Relaxed structures: GaAs/Al0.9375Ga0.0625As0.6875P0.3125 on GaAs(001)

Each layer is strained to the substrate's lattice, and an alloy is one quasirandom cell.

A superlattice of the two layers (Al23As39Ga25P9), relaxed in r2SCAN:
96
Lattice="7.9917 0 0 0 7.9917 0 0 0 33.597" pbc="T T T"
Ga 0 0.009 0.693
Ga 3.997 0.045 0.664
Ga 4.008 3.953 0.682
Ga 7.982 3.987 0.707
As 2.005 0.012 2.096
As 5.987 0.012 2.098
As 2.005 3.985 2.099
As 5.988 3.984 2.118
Ga 1.999 1.998 3.526
Ga 5.994 1.994 3.534
Ga 2.006 5.995 3.503
Ga 5.986 5.998 3.51
As 0.002 1.997 4.943
As 3.994 1.997 4.945
As 0.001 5.996 4.921
As 3.995 5.995 4.935
Ga 0 4.001 6.351
Ga 3.996 3.998 6.355
Ga 0.001 7.988 6.353
Ga 3.995 7.99 6.357
As 1.997 3.998 7.771
As 5.995 3.998 7.771
As 1.997 7.99 7.771
As 5.995 7.99 7.772
Ga 1.997 1.997 9.187
Ga 5.994 1.998 9.189
Ga 1.998 5.995 9.19
Ga 5.994 5.994 9.192
As 0.002 1.997 10.605
As 3.994 1.997 10.607
As 0.002 5.995 10.607
As 3.994 5.995 10.606
Ga 0 0 12.025
Ga 0.004 3.996 12.019
Ga 3.992 3.997 12.022
Ga 3.996 7.991 12.027
As 1.996 3.997 13.446
As 5.996 3.997 13.426
As 1.997 7.99 13.447
As 5.996 7.99 13.444
Ga 5.993 2.009 14.849
Ga 1.998 1.998 14.865
Ga 1.993 5.994 14.871
Ga 6 5.983 14.855
As 4.004 2.007 16.274
As 7.983 2.007 16.276
As 4.005 5.984 16.277
As 7.984 5.985 16.298
Al 4.04 0.001 17.667
Al 7.946 0.012 17.683
Al 3.999 3.994 17.704
Al 7.988 3.983 17.718
As 2.005 0.011 19.037
P 5.985 0.011 19.044
P 2.004 3.982 19.037
P 5.987 3.984 19.04
Al 5.99 5.989 20.347
Al 2.037 2.04 20.426
Al 5.954 2.002 20.394
Al 1.999 5.949 20.379
P 4.002 2.003 21.777
As 7.984 2.003 21.793
As 4.002 5.989 21.773
As 7.983 5.987 21.774
Al 3.995 0.042 23.148
Ga 4.002 3.954 23.156
Al 7.986 4.003 23.202
Al 0 7.983 23.197
As 2.011 3.999 24.599
As 5.981 3.999 24.599
As 2.014 7.988 24.596
As 5.977 7.988 24.595
Al 2.002 1.996 26.007
Al 5.989 2.002 25.998
Al 2.05 5.995 26.035
Al 5.942 5.988 26.026
As 4.002 2.005 27.416
As 7.985 2.007 27.411
P 4.003 5.986 27.413
As 7.985 5.985 27.408
Al 7.948 0.003 28.813
Al 3.999 4.038 28.801
Al 7.989 3.993 28.846
Al 4.037 7.949 28.769
P 2.014 3.996 30.15
As 2.012 0.001 30.156
P 5.977 0 30.155
P 5.978 3.997 30.152
Al 2.055 2.042 31.529
Al 5.938 2.002 31.493
Al 2 5.949 31.507
Al 5.99 5.991 31.47
P 4.006 2.009 32.891
As 7.984 2.006 32.866
As 4.005 5.986 32.897
As 7.982 5.986 32.893
